Relaxed structures: Fm-3m Ag(100) on Pnma LaYO3(100)

6 cells of Ag(100) on 1 of LaYO3(100), with [011] along [001]; the film is strained by +1.6% and −2.0% in the plane and +0.3% along its normal. The learned potential PET-MAD placed the film on the substrate, for up to three pairs of terminations. DFT then relaxed up to 6 Å on each side of the interface, with the rest of the substrate held and the rest of the film rigid, and the same atoms of each slab alone.

The strained slab of Fm-3m Ag(100) alone (Ag36), relaxed in r2SCAN+rVV10:
36
Lattice="5.8676 0 0 0 8.4871 0 0 0 24" pbc="T T F"
Ag 1.784 0.726 6.912
Ag 4.718 0.726 6.912
Ag 1.784 3.555 6.912
Ag 4.718 3.555 6.912
Ag 1.784 6.384 6.912
Ag 4.718 6.384 6.912
Ag 0.318 2.139 8.925
Ag 3.252 2.139 8.925
Ag 0.318 4.968 8.925
Ag 3.252 4.968 8.925
Ag 0.318 7.797 8.925
Ag 3.252 7.797 8.925
Ag 1.785 0.725 10.978
Ag 4.719 0.725 10.978
Ag 1.785 3.554 10.978
Ag 4.719 3.554 10.978
Ag 1.785 6.383 10.978
Ag 4.719 6.383 10.978
Ag 0.319 2.14 13.023
Ag 3.253 2.14 13.023
Ag 0.319 4.969 13.023
Ag 3.253 4.969 13.023
Ag 0.319 7.798 13.023
Ag 3.253 7.798 13.023
Ag 1.784 0.722 15.076
Ag 4.718 0.722 15.076
Ag 1.784 3.55 15.076
Ag 4.718 3.55 15.076
Ag 1.784 6.38 15.076
Ag 4.718 6.38 15.076
Ag 0.316 2.138 17.088
Ag 3.25 2.138 17.088
Ag 0.316 4.967 17.088
Ag 3.25 4.967 17.088
Ag 0.316 7.796 17.088
Ag 3.25 7.796 17.088
